Relaxed structures from a DFT study of gaseous SiMe2(SiH3); name: dimethyl(silyl)silicon

They can include metastable forms and fragments. An ion may have rearranged or come apart. Learned potentials proposed many of the starting structures.

The neutral form of SiMe2(SiH3) (2 C, 9 H and 2 Si atoms, doublet), relaxed in ωB97X-D3(BJ):
13
pbc="F F F"
Si -0.048 -0.039 0.645
C 1.62 -0.87 0.39
H 1.545 -1.962 0.502
H 2.36 -0.5 1.118
H 2.006 -0.656 -0.621
C 0.108 1.824 0.438
H 0.82 2.244 1.167
H -0.862 2.326 0.578
H 0.477 2.069 -0.573
Si -1.714 -0.949 -0.69
H -3.018 -0.3 -0.383
H -1.837 -2.408 -0.42
H -1.456 -0.779 -2.151

The cation of SiMe2(SiH3) (2 C, 9 H and 2 Si atoms, charge +1, singlet), relaxed in ωB97X-D3(BJ):
13
pbc="F F F"
Si 0.098 0.053 -0.059
C 1.179 0.969 1.094
H 2.241 0.912 0.809
H 1.041 0.659 2.14
H 0.878 2.035 1.031
C 0.7 -0.142 -1.773
H -0.092 -0.416 -2.484
H 1.452 -0.956 -1.765
H 1.225 0.766 -2.114
Si -1.94 -0.846 0.678
H -1.525 -2.139 1.273
H -2.801 -1.001 -0.512
H -2.455 0.107 1.684

The anion of SiMe2(SiH3) (2 C, 9 H and 2 Si atoms, charge -1, singlet), relaxed in ωB97X-D3(BJ):
13
pbc="F F F"
Si 0.021 -0.107 1.148
C 1.609 -0.739 0.205
H 1.698 -1.838 0.273
H 2.515 -0.314 0.676
H 1.627 -0.46 -0.866
C -0.009 1.719 0.458
H 0.784 2.315 0.947
H -0.97 2.213 0.689
H 0.152 1.78 -0.636
Si -1.53 -0.963 -0.405
H -2.952 -0.495 -0.208
H -1.668 -2.466 -0.412
H -1.277 -0.647 -1.868
